Relaxed point defects in MoNb2SiTe6 (Pnma)

Each is one defect in a periodic cell, named by the atoms that it adds and removes. Nearby atoms may have rearranged, and its site needn't be the most stable one. Unless it was free, the lattice is the bulk crystal's, which may come from another functional.

Mo in place of one Si atom (Mo9Nb16Si7Te48, charge -1, atomic moments summing to 0.9 μB), relaxed in r2SCAN+rVV10:
80
Lattice="-12.5927 0 0 -6.2963 0 11.4065 0 14.3608 0" pbc="T T T"
Te -8.556 1.77 0.122
Te -2.299 1.776 0.061
Te -8.552 5.407 0.119
Te -2.297 5.399 0.06
Nb -10.772 3.589 0.407
Nb -4.442 3.586 0.429
Si -12.103 10.77 0.843
Si -5.803 10.771 0.846
Te -1.257 8.893 1.738
Te -1.256 12.647 1.737
Te -7.547 8.882 1.751
Te -7.546 12.659 1.75
Mo -7.469 3.588 1.947
Mo -1.097 3.587 1.864
Te -11.799 1.596 1.979
Te -11.801 5.582 1.98
Nb -9.619 10.77 2.146
Nb -3.325 10.771 2.141
Te -5.449 1.751 2.23
Te -5.447 5.424 2.228
Te -2.221 1.703 3.562
Mo -11.002 3.589 3.577
Te -2.223 5.473 3.561
Nb -12.763 10.771 3.576
Nb -6.464 10.772 3.577
Te -8.744 1.87 3.729
Te -8.745 5.306 3.727
Mo -4.172 3.588 3.899
Te -10.685 8.88 3.974
Te -4.384 8.882 3.97
Te -10.686 12.661 3.975
Te -4.385 12.661 3.971
Si -15.226 10.772 4.867
Si -8.93 10.772 4.865
Nb -13.829 3.589 5.259
Nb -7.11 3.587 5.291
Te -5.197 1.667 5.734
Te -11.656 1.765 5.653
Te -11.656 5.413 5.655
Te -5.198 5.508 5.734
Te -13.494 8.941 5.772
Te -7.195 8.939 5.767
Te -13.495 12.601 5.773
Te -7.195 12.604 5.767
Mo -9.662 3.588 5.88
Nb -11.346 10.771 6.13
Nb -5.048 10.77 6.128
Si -16.174 3.587 6.586
Te -8.216 1.756 7.4
Te -8.214 5.419 7.402
Te -14.47 1.706 7.46
Te -14.471 5.471 7.463
Mo -14.646 10.77 7.582
Mo -8.35 10.771 7.576
Nb -12.428 3.588 7.784
Nb -6.03 3.588 7.851
Te -16.645 8.904 7.866
Te -10.347 8.899 7.861
Te -16.644 12.638 7.864
Te -10.348 12.643 7.859
Nb -9.231 3.588 9.248
Nb -15.555 3.588 9.297
Te -13.501 8.901 9.264
Te -7.208 8.9 9.258
Te -13.502 12.639 9.264
Te -7.209 12.643 9.259
Mo -17.797 10.772 9.539
Mo -11.497 10.771 9.537
Te -17.625 1.68 9.65
Te -11.336 1.718 9.634
Te -17.622 5.497 9.649
Te -11.335 5.456 9.634
Si -6.816 3.588 10.528
Si -13.098 3.588 10.56
Nb -14.507 10.77 10.994
Nb -8.217 10.77 10.985
Te -16.657 8.944 11.358
Te -10.366 8.939 11.358
Te -16.654 12.597 11.357
Te -10.365 12.604 11.355

Mo in place of one Te atom (Mo9Nb16Si8Te47, charge +2), relaxed in r2SCAN+rVV10:
80
Lattice="-12.5927 0 0 -6.2963 0 11.4065 0 14.3608 0" pbc="T T T"
Te -2.235 5.361 0.004
Te -8.534 1.698 0.06
Te -2.246 1.713 0.061
Te -8.565 5.362 0.064
Nb -4.383 3.544 0.439
Nb -10.682 3.498 0.457
Si -12.06 10.788 0.848
Si -5.767 10.784 0.847
Te -7.51 8.908 1.748
Te -1.207 8.909 1.739
Te -7.499 12.672 1.751
Te -1.213 12.666 1.753
Mo -7.44 3.551 1.87
Mo -1.076 3.576 1.868
Te -11.685 5.445 2.132
Te -5.43 5.429 2.145
Te -5.411 1.705 2.188
Nb -9.578 10.799 2.153
Nb -3.284 10.787 2.15
Te -11.743 1.609 2.266
Te -2.314 5.564 3.398
Te -8.598 1.696 3.568
Te -2.211 1.772 3.586
Te -8.556 5.442 3.57
Nb -12.721 10.789 3.58
Nb -6.428 10.795 3.583
Mo -10.636 3.578 3.896
Mo -4.259 3.601 3.86
Te -10.642 8.899 3.972
Te -4.35 8.902 3.981
Te -10.646 12.678 3.998
Te -4.34 12.682 3.978
Si -15.193 10.786 4.872
Si -8.89 10.779 4.878
Mo -12.352 1.987 5.119
Nb -7.59 3.545 5.303
Nb -13.958 3.864 5.284
Te -5.406 1.74 5.65
Te -5.464 5.405 5.655
Te -11.662 5.51 5.692
Te -13.46 8.962 5.776
Te -7.161 8.96 5.784
Te -13.43 12.622 5.766
Te -7.162 12.618 5.771
Nb -11.306 10.776 6.137
Nb -5.015 10.796 6.136
Si -10.189 3.306 6.43
Si -3.735 3.622 6.572
Te -14.279 1.682 7.266
Te -8.262 1.62 7.421
Te -8.272 5.384 7.43
Te -14.513 5.528 7.556
Mo -14.61 10.8 7.582
Mo -8.319 10.793 7.586
Nb -6.166 3.528 7.846
Nb -12.398 3.614 7.822
Te -16.614 8.93 7.875
Te -10.313 8.915 7.881
Te -16.613 12.669 7.864
Te -10.326 12.657 7.862
Nb -15.554 3.527 9.264
Nb -9.296 3.519 9.255
Te -13.469 8.931 9.266
Te -7.17 8.924 9.265
Te -13.47 12.665 9.266
Te -7.175 12.66 9.264
Mo -17.756 10.801 9.544
Mo -11.463 10.796 9.543
Te -17.633 1.636 9.66
Te -11.368 1.677 9.677
Te -17.655 5.396 9.691
Te -11.334 5.448 9.699
Si -6.791 3.513 10.562
Si -13.093 3.551 10.59
Nb -14.473 10.798 10.996
Nb -8.177 10.794 10.992
Te -16.621 8.967 11.361
Te -10.323 8.962 11.362
Te -16.619 12.62 11.367
Te -10.326 12.615 11.363

Mo in place of one Te atom (Mo9Nb16Si8Te47, charge -2), relaxed in r2SCAN+rVV10:
80
Lattice="-12.5927 0 0 -6.2963 0 11.4065 0 14.3608 0" pbc="T T T"
Te -2.24 5.4 0.015
Te -8.539 1.73 0.072
Te -2.25 1.744 0.05
Te -8.57 5.384 0.068
Nb -10.696 3.536 0.426
Nb -4.396 3.578 0.409
Si -12.084 10.782 0.85
Si -5.798 10.779 0.856
Te -1.233 8.897 1.742
Te -7.529 12.68 1.744
Te -1.24 12.666 1.743
Te -7.544 8.887 1.751
Mo -7.4 3.575 1.874
Mo -1.166 3.592 1.864
Te -5.419 5.458 2.127
Nb -9.608 10.8 2.144
Nb -3.312 10.779 2.144
Te -5.398 1.72 2.151
Te -11.688 5.389 2.176
Te -11.746 1.7 2.252
Te -2.294 5.567 3.464
Te -8.565 1.702 3.586
Te -2.255 1.736 3.56
Te -8.55 5.453 3.569
Nb -12.756 10.787 3.58
Nb -6.462 10.781 3.572
Mo -4.258 3.612 3.818
Mo -10.58 3.527 3.95
Te -10.678 8.893 3.96
Te -4.377 8.893 3.978
Te -10.683 12.698 3.995
Te -4.375 12.671 3.975
Si -15.213 10.783 4.869
Si -8.931 10.783 4.87
Nb -13.846 3.708 5.158
Nb -7.54 3.574 5.301
Te -5.377 1.757 5.626
Mo -11.911 2.039 5.654
Te -5.402 5.411 5.652
Te -11.585 5.455 5.721
Te -13.476 8.939 5.769
Te -7.198 8.952 5.771
Te -13.473 12.637 5.758
Te -7.191 12.608 5.767
Nb -11.328 10.776 6.13
Nb -5.048 10.78 6.132
Si -10.049 3.332 6.497
Si -3.641 3.586 6.527
Te -14.393 1.664 7.284
Te -8.191 5.408 7.445
Te -14.505 5.478 7.418
Te -8.179 1.65 7.456
Mo -14.678 10.774 7.562
Mo -8.342 10.783 7.587
Nb -12.397 3.599 7.805
Nb -6.106 3.555 7.837
Te -16.651 8.9 7.86
Te -10.339 8.907 7.867
Te -16.644 12.657 7.852
Te -10.348 12.657 7.856
Nb -9.281 3.559 9.25
Te -13.503 12.632 9.247
Nb -15.537 3.541 9.252
Te -13.494 8.924 9.255
Te -7.195 8.912 9.266
Te -7.198 12.649 9.268
Mo -17.782 10.783 9.531
Mo -11.474 10.786 9.539
Te -17.614 1.661 9.658
Te -11.368 1.694 9.654
Te -17.623 5.424 9.672
Te -11.34 5.472 9.673
Si -6.795 3.547 10.563
Si -13.107 3.582 10.574
Nb -14.493 10.781 10.999
Nb -8.199 10.781 10.993
Te -10.353 8.95 11.363
Te -16.646 8.955 11.355
Te -16.643 12.611 11.354
Te -10.353 12.609 11.361

Mo in place of one Te atom (Mo9Nb16Si8Te47, charge +1, atomic moments summing to 0.8 μB), loosely relaxed in r2SCAN+rVV10:
80
Lattice="-12.5927 0 0 -6.2963 0 11.4065 0 14.3608 0" pbc="T T T"
Te -2.236 5.361 0.008
Te -8.529 1.708 0.059
Te -2.253 1.72 0.064
Te -8.566 5.372 0.064
Nb -10.678 3.508 0.449
Nb -4.387 3.552 0.44
Si -12.06 10.788 0.848
Si -5.766 10.781 0.849
Te -7.509 8.904 1.748
Te -1.204 8.905 1.74
Te -7.497 12.67 1.752
Te -1.213 12.663 1.752
Mo -7.435 3.559 1.872
Mo -1.077 3.575 1.867
Te -11.685 5.445 2.126
Te -5.43 5.436 2.147
Te -11.737 1.61 2.245
Te -5.406 1.714 2.19
Nb -9.577 10.797 2.154
Nb -3.283 10.782 2.15
Te -2.304 5.56 3.409
Te -8.593 1.697 3.563
Te -2.212 1.763 3.586
Te -8.548 5.453 3.576
Nb -12.721 10.785 3.582
Nb -6.428 10.787 3.585
Mo -10.618 3.577 3.864
Mo -4.254 3.613 3.852
Te -10.642 8.896 3.973
Te -4.349 8.896 3.982
Te -10.648 12.677 3.998
Te -4.344 12.675 3.979
Si -15.193 10.783 4.873
Si -8.89 10.778 4.878
Mo -12.319 1.976 5.095
Nb -7.599 3.547 5.304
Nb -13.967 3.856 5.303
Te -5.407 1.748 5.648
Te -5.466 5.4 5.658
Te -11.669 5.487 5.694
Te -13.458 8.957 5.777
Te -7.161 8.956 5.784
Te -13.432 12.618 5.767
Te -7.162 12.615 5.772
Nb -11.306 10.774 6.138
Nb -5.015 10.791 6.137
Si -10.216 3.29 6.42
Si -3.724 3.62 6.568
Te -14.272 1.7 7.284
Te -8.266 1.625 7.423
Te -8.273 5.381 7.431
Te -14.531 5.543 7.563
Mo -14.61 10.795 7.583
Mo -8.319 10.788 7.587
Nb -6.164 3.529 7.843
Nb -12.421 3.645 7.835
Te -16.614 8.926 7.876
Te -10.312 8.911 7.88
Te -16.61 12.667 7.862
Te -10.324 12.653 7.865
Nb -15.561 3.531 9.273
Nb -9.303 3.524 9.254
Te -13.468 8.926 9.267
Te -7.167 8.922 9.265
Te -13.468 12.66 9.265
Te -7.174 12.658 9.264
Mo -17.755 10.799 9.544
Mo -11.462 10.79 9.544
Te -17.636 1.636 9.663
Te -11.381 1.692 9.675
Te -17.662 5.399 9.689
Te -11.338 5.457 9.707
Si -6.795 3.514 10.557
Si -13.091 3.567 10.585
Nb -14.471 10.794 10.997
Nb -8.175 10.79 10.993
Te -16.62 8.966 11.362
Te -10.321 8.957 11.363
Te -16.616 12.618 11.366
Te -10.324 12.611 11.363

Mo in place of one Te atom (Mo9Nb16Si8Te47, charge -1, atomic moments summing to 0.8 μB), loosely relaxed in r2SCAN+rVV10:
80
Lattice="-12.5927 0 0 -6.2963 0 11.4065 0 14.3608 0" pbc="T T T"
Te -2.243 5.399 0.016
Te -8.544 1.732 0.075
Te -2.253 1.745 0.05
Te -8.57 5.383 0.068
Nb -10.699 3.537 0.427
Nb -4.397 3.578 0.415
Si -12.089 10.782 0.845
Si -5.796 10.778 0.847
Te -7.538 8.896 1.747
Te -1.232 8.894 1.737
Te -7.526 12.669 1.744
Te -1.237 12.663 1.743
Mo -7.41 3.572 1.883
Mo -1.155 3.593 1.861
Te -5.42 5.455 2.13
Nb -9.605 10.794 2.148
Nb -3.308 10.776 2.145
Te -5.403 1.718 2.154
Te -11.693 5.409 2.157
Te -11.743 1.709 2.26
Te -2.297 5.561 3.461
Te -8.57 1.699 3.59
Te -2.255 1.738 3.557
Te -8.536 5.464 3.565
Nb -12.75 10.779 3.576
Nb -6.455 10.781 3.577
Mo -4.264 3.608 3.819
Mo -10.561 3.562 3.909
Te -10.67 8.89 3.966
Te -4.377 8.888 3.976
Te -10.68 12.683 3.99
Te -4.372 12.669 3.975
Si -15.217 10.777 4.87
Si -8.921 10.78 4.87
Nb -13.854 3.707 5.162
Nb -7.544 3.578 5.298
Te -5.385 1.755 5.627
Mo -11.912 2.04 5.644
Te -11.601 5.439 5.708
Te -5.405 5.409 5.653
Te -13.482 8.944 5.769
Te -7.19 8.947 5.772
Te -13.472 12.612 5.764
Te -7.185 12.611 5.767
Nb -11.333 10.77 6.13
Nb -5.043 10.779 6.131
Si -10.044 3.347 6.486
Si -3.648 3.583 6.527
Te -14.383 1.671 7.294
Te -8.193 1.651 7.45
Te -8.194 5.412 7.446
Te -14.511 5.478 7.424
Mo -14.642 10.778 7.575
Mo -8.341 10.781 7.578
Nb -12.404 3.611 7.818
Nb -6.113 3.555 7.836
Te -16.641 8.909 7.867
Te -10.337 8.906 7.871
Te -10.347 12.649 7.859
Te -16.637 12.653 7.857
Nb -15.541 3.539 9.25
Nb -9.283 3.561 9.25
Te -13.496 8.912 9.262
Te -7.193 8.913 9.261
Te -13.499 12.647 9.258
Te -7.199 12.648 9.263
Mo -17.781 10.786 9.538
Mo -11.491 10.782 9.538
Te -17.623 1.658 9.656
Te -11.37 1.699 9.656
Te -17.627 5.424 9.671
Te -11.341 5.475 9.683
Si -6.798 3.547 10.561
Si -13.109 3.582 10.58
Nb -14.499 10.783 10.993
Nb -8.202 10.78 10.99
Te -10.351 8.95 11.359
Te -16.647 8.955 11.36
Te -16.645 12.612 11.359
Te -10.351 12.607 11.358

Si in place of one Nb atom (Mo8Nb15Si9Te48, charge +1), relaxed in r2SCAN+rVV10:
80
Lattice="-12.5927 0 0 -6.2963 0 11.4065 0 14.3608 0" pbc="T T T"
Te -8.557 1.739 0.073
Te -2.289 1.773 0.078
Te -8.558 5.443 0.073
Te -2.287 5.403 0.075
Nb -4.447 3.588 0.322
Nb -10.698 3.588 0.422
Si -12.103 10.769 0.844
Si -5.798 10.768 0.835
Te -7.538 8.885 1.737
Te -1.25 8.884 1.738
Te -7.538 12.649 1.739
Te -1.246 12.652 1.74
Mo -7.406 3.588 1.884
Mo -1.058 3.587 1.897
Te -11.685 1.692 2.116
Te -5.356 1.745 2.146
Te -5.356 5.432 2.144
Te -11.688 5.485 2.113
Nb -9.612 10.765 2.142
Nb -3.318 10.769 2.139
Te -8.534 1.712 3.544
Te -8.534 5.466 3.544
Nb -12.761 10.767 3.572
Nb -6.461 10.768 3.571
Te -2.146 1.775 3.665
Te -2.148 5.404 3.662
Mo -10.547 3.591 3.767
Mo -4.188 3.59 3.867
Te -10.681 8.878 3.966
Te -4.379 8.877 3.966
Te -10.677 12.654 3.971
Te -4.381 12.661 3.971
Si -15.225 10.771 4.865
Si -8.927 10.766 4.865
Nb -7.489 3.588 5.251
Nb -13.652 3.591 5.517
Te -11.552 1.752 5.63
Te -5.367 1.753 5.629
Te -11.549 5.42 5.638
Te -5.371 5.424 5.628
Te -13.489 8.939 5.765
Te -7.194 8.936 5.761
Te -13.488 12.597 5.769
Te -7.197 12.599 5.762
Nb -11.345 10.765 6.125
Nb -5.053 10.769 6.121
Si -9.918 3.582 6.48
Si -3.657 3.593 6.585
Te -14.687 1.571 7.431
Te -8.144 1.703 7.425
Te -8.147 5.469 7.426
Te -14.687 5.607 7.433
Mo -14.645 10.766 7.576
Mo -8.344 10.766 7.573
Nb -6.12 3.587 7.828
Te -16.648 8.909 7.863
Te -10.344 8.898 7.86
Te -16.65 12.628 7.863
Te -10.345 12.636 7.857
Si -13.039 3.582 8.175
Nb -9.224 3.586 9.227
Nb -15.609 3.589 9.295
Te -13.498 8.904 9.26
Te -7.21 8.9 9.259
Te -13.5 12.633 9.259
Te -7.21 12.635 9.257
Te -11.39 1.783 9.498
Te -11.388 5.398 9.504
Mo -17.797 10.77 9.538
Mo -11.488 10.77 9.535
Te -17.685 1.7 9.689
Te -17.685 5.475 9.688
Si -6.82 3.588 10.578
Si -13.173 3.597 10.677
Nb -14.509 10.769 10.986
Nb -8.218 10.77 10.985
Te -10.359 12.603 11.348
Te -16.66 8.943 11.356
Te -10.363 8.934 11.352
Te -16.654 12.592 11.357

Si in place of one Nb atom (Mo8Nb15Si9Te48, charge -1), loosely relaxed in r2SCAN+rVV10:
80
Lattice="-12.5927 0 0 -6.2963 0 11.4065 0 14.3608 0" pbc="T T T"
Te -8.557 1.742 0.076
Te -2.296 1.762 0.055
Te -8.555 5.437 0.075
Te -2.292 5.414 0.051
Nb -4.444 3.589 0.313
Nb -10.698 3.587 0.415
Si -12.099 10.769 0.845
Si -5.797 10.769 0.835
Te -7.533 8.883 1.737
Te -1.245 8.883 1.741
Te -7.531 12.654 1.737
Te -1.244 12.656 1.74
Mo -7.415 3.587 1.891
Mo -1.073 3.587 1.887
Te -11.683 1.712 2.125
Te -5.354 1.752 2.146
Te -5.354 5.425 2.144
Te -11.683 5.464 2.125
Nb -9.606 10.769 2.142
Nb -3.317 10.769 2.141
Te -8.523 1.7 3.551
Te -8.524 5.475 3.551
Nb -12.755 10.77 3.572
Nb -6.455 10.769 3.57
Te -2.138 1.779 3.668
Te -2.138 5.398 3.666
Mo -10.499 3.589 3.768
Mo -4.182 3.59 3.872
Te -10.674 8.879 3.965
Te -4.375 8.874 3.97
Te -10.673 12.658 3.967
Te -4.376 12.664 3.972
Si -15.221 10.77 4.866
Si -8.924 10.769 4.861
Nb -7.526 3.588 5.272
Nb -13.668 3.588 5.54
Te -11.539 1.738 5.628
Te -5.389 1.766 5.624
Te -11.54 5.437 5.629
Te -5.391 5.411 5.623
Te -13.484 8.94 5.766
Te -7.193 8.936 5.76
Te -13.482 12.598 5.769
Te -7.191 12.6 5.764
Nb -11.336 10.767 6.124
Nb -5.05 10.767 6.123
Si -9.972 3.588 6.585
Si -3.662 3.595 6.584
Te -14.704 1.553 7.417
Te -8.141 1.689 7.416
Te -8.143 5.487 7.419
Te -14.705 5.619 7.416
Mo -14.649 10.768 7.575
Mo -8.346 10.768 7.572
Nb -6.11 3.587 7.828
Te -16.654 8.906 7.869
Te -10.343 8.897 7.859
Te -16.656 12.629 7.866
Te -10.344 12.64 7.857
Si -13.029 3.571 8.16
Nb -9.219 3.587 9.208
Nb -15.605 3.588 9.288
Te -13.499 8.903 9.257
Te -7.209 8.9 9.26
Te -13.5 12.634 9.256
Te -7.209 12.637 9.259
Te -11.404 1.776 9.499
Te -11.405 5.399 9.497
Mo -17.799 10.768 9.544
Mo -11.492 10.769 9.533
Te -17.684 1.701 9.687
Te -17.684 5.475 9.688
Si -6.833 3.587 10.565
Si -13.173 3.597 10.652
Nb -14.503 10.769 10.986
Nb -8.214 10.769 10.988
Te -10.36 12.603 11.349
Te -16.654 8.942 11.361
Te -10.361 8.934 11.352
Te -16.652 12.595 11.359

Si in place of one Mo atom (Mo7Nb16Si9Te48, charge -2), loosely relaxed in r2SCAN+rVV10:
80
Lattice="-12.5927 0 0 -6.2963 0 11.4065 0 14.3608 0" pbc="T T T"
Te -8.58 1.753 0.044
Te -8.578 5.424 0.043
Nb -10.788 3.587 0.288
Nb -4.41 3.587 0.386
Si -12.076 10.768 0.87
Si -5.78 10.767 0.868
Mo -1.212 3.587 1.795
Te -7.522 8.88 1.768
Te -1.222 8.88 1.768
Te -7.52 12.657 1.769
Te -1.224 12.656 1.768
Mo -7.373 3.588 1.871
Te -11.824 1.739 2.076
Te -5.402 1.712 2.116
Te -11.823 5.432 2.081
Te -5.404 5.465 2.113
Nb -9.593 10.768 2.172
Nb -3.296 10.767 2.172
Si -10.016 3.585 2.777
Te -8.514 1.726 3.631
Te -2.271 1.736 3.561
Te -8.516 5.449 3.63
Te -2.273 5.447 3.554
Nb -12.737 10.769 3.601
Nb -6.442 10.768 3.6
Mo -4.286 3.591 3.789
Te -10.662 8.872 4.001
Te -4.361 8.877 4
Te -10.661 12.665 4.002
Te -4.363 12.658 4
Si -15.196 10.769 4.898
Si -8.912 10.768 4.894
Nb -13.905 3.595 5.312
Nb -7.512 3.589 5.394
Te -5.381 1.754 5.644
Te -5.384 5.426 5.643
Te -11.702 1.781 5.757
Te -11.698 5.412 5.767
Te -13.469 8.927 5.791
Te -7.177 8.936 5.792
Te -13.466 12.608 5.793
Te -7.175 12.598 5.794
Nb -11.325 10.766 6.155
Nb -5.029 10.766 6.154
Si -9.973 3.592 6.433
Si -3.676 3.591 6.541
Te -14.547 1.695 7.45
Te -8.198 1.668 7.489
Te -14.549 5.487 7.455
Te -8.195 5.512 7.493
Mo -14.627 10.768 7.596
Mo -8.33 10.766 7.603
Nb -6.117 3.589 7.839
Nb -12.51 3.592 7.867
Te -16.624 8.9 7.89
Te -10.329 8.894 7.89
Te -16.626 12.634 7.888
Te -10.328 12.639 7.887
Nb -15.623 3.589 9.246
Nb -9.319 3.589 9.219
Te -13.483 8.902 9.282
Te -7.183 8.902 9.288
Te -13.482 12.635 9.282
Te -7.184 12.633 9.285
Te -17.673 1.666 9.617
Te -17.675 5.51 9.621
Mo -17.771 10.767 9.568
Mo -11.475 10.767 9.563
Te -11.41 1.701 9.651
Te -11.409 5.477 9.654
Si -6.871 3.587 10.51
Si -13.138 3.588 10.551
Nb -14.487 10.769 11.016
Nb -8.188 10.769 11.017
Te -8.589 1.747 11.391
Te -8.586 5.428 11.39
Te -16.635 8.939 11.387
Te -10.338 8.939 11.382
Te -16.634 12.598 11.384
Te -10.338 12.596 11.381

Si in place of one Mo atom (Mo7Nb16Si9Te48, charge -1, atomic moments summing to 0.8 μB), relaxed in r2SCAN+rVV10:
80
Lattice="-12.5927 0 0 -6.2963 0 11.4065 0 14.3608 0" pbc="T T T"
Te -2.279 1.742 0.004
Te -8.577 1.751 0.028
Te -8.575 5.427 0.027
Te -2.278 5.436 0.002
Nb -10.778 3.588 0.295
Nb -4.395 3.588 0.397
Si -12.079 10.769 0.867
Si -5.783 10.768 0.865
Mo -1.204 3.589 1.815
Te -7.525 8.883 1.765
Te -1.225 8.882 1.765
Te -7.522 12.654 1.765
Te -1.225 12.654 1.766
Mo -7.369 3.588 1.858
Te -11.81 1.746 2.104
Te -5.389 1.71 2.117
Te -11.809 5.429 2.106
Te -5.391 5.468 2.115
Nb -9.597 10.769 2.168
Nb -3.299 10.767 2.169
Si -9.977 3.587 2.777
Te -8.489 1.693 3.596
Te -2.266 1.731 3.568
Te -8.49 5.482 3.596
Te -2.267 5.451 3.563
Nb -12.741 10.769 3.599
Nb -6.445 10.768 3.598
Mo -4.28 3.59 3.797
Te -10.664 8.874 3.996
Te -4.365 8.878 3.995
Te -10.664 12.663 3.998
Te -4.365 12.658 3.997
Si -15.201 10.768 4.895
Si -8.916 10.768 4.889
Nb -13.896 3.592 5.315
Nb -7.507 3.589 5.342
Te -5.386 1.753 5.639
Te -5.387 5.425 5.64
Te -11.697 1.786 5.774
Te -11.695 5.398 5.78
Te -13.469 8.931 5.791
Te -7.179 8.939 5.789
Te -13.47 12.604 5.792
Te -7.179 12.597 5.79
Nb -5.032 10.767 6.15
Nb -11.328 10.767 6.153
Si -9.995 3.59 6.508
Si -3.675 3.589 6.535
Te -14.556 1.69 7.453
Te -8.214 1.697 7.47
Te -14.557 5.489 7.457
Te -8.213 5.481 7.472
Mo -14.631 10.767 7.596
Mo -8.335 10.766 7.6
Nb -6.145 3.588 7.833
Nb -12.519 3.59 7.88
Te -16.63 8.901 7.887
Te -10.333 8.895 7.887
Te -16.629 12.635 7.885
Te -10.332 12.639 7.885
Nb -15.633 3.589 9.24
Nb -9.31 3.589 9.248
Te -13.486 8.901 9.279
Te -7.191 8.901 9.282
Te -13.486 12.634 9.279
Te -7.192 12.634 9.281
Te -17.684 1.673 9.622
Te -17.684 5.504 9.623
Mo -17.776 10.77 9.562
Mo -11.477 10.768 9.56
Te -11.401 1.704 9.663
Te -11.4 5.473 9.663
Si -6.868 3.589 10.527
Si -13.133 3.589 10.558
Nb -14.49 10.768 11.012
Nb -8.193 10.768 11.014
Te -16.639 8.94 11.382
Te -10.342 8.939 11.38
Te -16.636 12.597 11.379
Te -10.339 12.594 11.379

Si in place of one Mo atom (Mo7Nb16Si9Te48, charge +1, atomic moments summing to 0.9 μB), loosely relaxed in r2SCAN+rVV10:
80
Lattice="-12.5927 0 0 -6.2963 0 11.4065 0 14.3608 0" pbc="T T T"
Te -8.472 5.416 0.007
Te -2.258 5.434 0.046
Te -2.191 1.772 0.09
Nb -4.357 3.577 0.428
Nb -10.648 3.657 0.384
Si -12.09 10.781 0.865
Si -5.796 10.771 0.862
Mo -7.309 3.47 1.808
Te -7.537 8.887 1.774
Te -1.255 8.916 1.764
Te -7.52 12.658 1.756
Te -1.23 12.665 1.762
Mo -1.089 3.655 1.895
Te -11.854 5.758 1.863
Te -5.29 1.641 2.126
Te -11.542 1.745 2.141
Te -5.436 5.425 2.168
Nb -9.603 10.782 2.165
Nb -3.315 10.789 2.166
Te -8.874 4.996 3.44
Te -8.382 1.506 3.482
Te -2.185 1.721 3.572
Te -2.296 5.516 3.559
Nb -12.75 10.779 3.598
Nb -6.456 10.782 3.597
Si -11.623 3.885 3.653
Mo -4.228 3.558 3.828
Te -10.666 8.886 3.99
Te -4.378 8.893 3.992
Te -10.675 12.667 3.997
Te -4.375 12.669 4.002
Si -15.218 10.78 4.891
Si -8.923 10.779 4.887
Nb -7.534 3.422 5.216
Nb -13.864 3.647 5.276
Te -5.35 1.702 5.648
Te -5.486 5.369 5.568
Te -11.644 1.838 5.714
Te -11.634 5.512 5.831
Te -13.484 8.95 5.786
Te -7.189 8.95 5.787
Te -13.482 12.608 5.791
Te -7.19 12.609 5.79
Nb -11.339 10.774 6.15
Nb -5.045 10.779 6.15
Si -3.7 3.603 6.529
Si -9.915 3.571 6.601
Te -14.528 1.712 7.399
Te -8.171 5.426 7.414
Te -14.551 5.504 7.433
Te -8.18 1.657 7.459
Mo -14.641 10.776 7.597
Mo -8.34 10.778 7.598
Nb -12.464 3.604 7.843
Nb -6.138 3.555 7.827
Te -16.642 8.91 7.884
Te -10.337 8.907 7.885
Te -16.639 12.647 7.885
Te -10.343 12.645 7.88
Nb -15.581 3.6 9.234
Nb -9.244 3.575 9.271
Te -13.491 8.908 9.276
Te -7.201 8.909 9.28
Te -13.494 12.641 9.278
Te -7.197 12.646 9.279
Te -17.645 5.481 9.622
Mo -17.785 10.78 9.557
Mo -11.483 10.776 9.555
Te -17.642 1.726 9.691
Te -11.331 1.699 9.655
Te -11.333 5.46 9.666
Si -13.063 3.56 10.547
Si -6.79 3.612 10.555
Nb -14.494 10.772 11.009
Nb -8.205 10.783 11.007
Te -14.826 1.744 11.391
Te -16.644 8.954 11.375
Te -10.35 8.952 11.379
Te -16.641 12.602 11.378
Te -10.351 12.605 11.373

Te in place of one Nb atom (Mo8Nb15Si8Te49, charge +1), relaxed in r2SCAN+rVV10:
80
Lattice="-12.5927 0 0 -6.2963 0 11.4065 0 14.3608 0" pbc="T T T"
Te -8.584 1.742 0.01
Te -8.581 5.439 0.006
Te -2.245 1.768 0.068
Te -2.243 5.412 0.066
Nb -10.72 3.591 0.393
Nb -4.385 3.589 0.42
Si -12.095 10.77 0.84
Si -5.794 10.77 0.838
Te -7.538 8.886 1.739
Te -1.238 8.89 1.737
Te -7.536 12.652 1.737
Te -1.238 12.65 1.738
Mo -7.437 3.59 1.78
Mo -1.098 3.59 1.88
Te -11.715 1.698 2.119
Te -5.384 1.709 2.131
Te -11.718 5.484 2.118
Te -5.384 5.473 2.128
Nb -9.612 10.768 2.141
Nb -3.311 10.769 2.139
Te -8.656 1.723 3.471
Te -8.658 5.458 3.468
Te -2.236 1.706 3.554
Te -2.237 5.477 3.552
Nb -12.755 10.771 3.573
Nb -6.464 10.77 3.573
Mo -10.645 3.591 3.83
Mo -4.206 3.592 3.882
Te -10.675 8.879 3.972
Te -4.384 8.888 3.963
Te -10.673 12.66 3.973
Te -4.384 12.653 3.964
Te -6.904 3.592 4.696
Si -15.218 10.771 4.866
Si -8.927 10.77 4.868
Nb -13.843 3.591 5.28
Te -11.725 1.755 5.656
Te -11.725 5.424 5.657
Te -5.114 1.546 5.816
Te -5.115 5.635 5.818
Te -13.489 8.94 5.765
Te -7.193 8.941 5.769
Te -13.491 12.603 5.765
Te -7.194 12.599 5.769
Nb -11.344 10.77 6.128
Nb -5.045 10.771 6.126
Si -9.908 3.588 6.515
Si -3.63 3.589 6.559
Te -14.474 1.699 7.458
Te -8.285 1.664 7.496
Te -14.474 5.481 7.46
Te -8.285 5.513 7.497
Mo -14.64 10.769 7.573
Mo -8.349 10.769 7.578
Nb -6.235 3.591 7.72
Nb -12.42 3.589 7.835
Te -16.638 8.906 7.865
Te -10.349 8.9 7.862
Te -16.639 12.634 7.865
Te -10.349 12.64 7.861
Nb -15.592 3.59 9.237
Nb -9.303 3.589 9.269
Te -13.496 8.905 9.257
Te -7.202 8.903 9.259
Te -13.498 12.634 9.257
Te -7.202 12.636 9.257
Mo -17.789 10.77 9.536
Mo -11.489 10.771 9.537
Te -17.695 1.739 9.615
Te -17.694 5.442 9.614
Te -11.387 1.697 9.691
Te -11.386 5.482 9.691
Si -13.107 3.59 10.539
Si -6.837 3.591 10.533
Nb -14.505 10.769 10.986
Nb -8.207 10.77 10.985
Te -16.655 8.941 11.354
Te -10.353 8.94 11.354
Te -16.651 12.596 11.352
Te -10.352 12.599 11.354
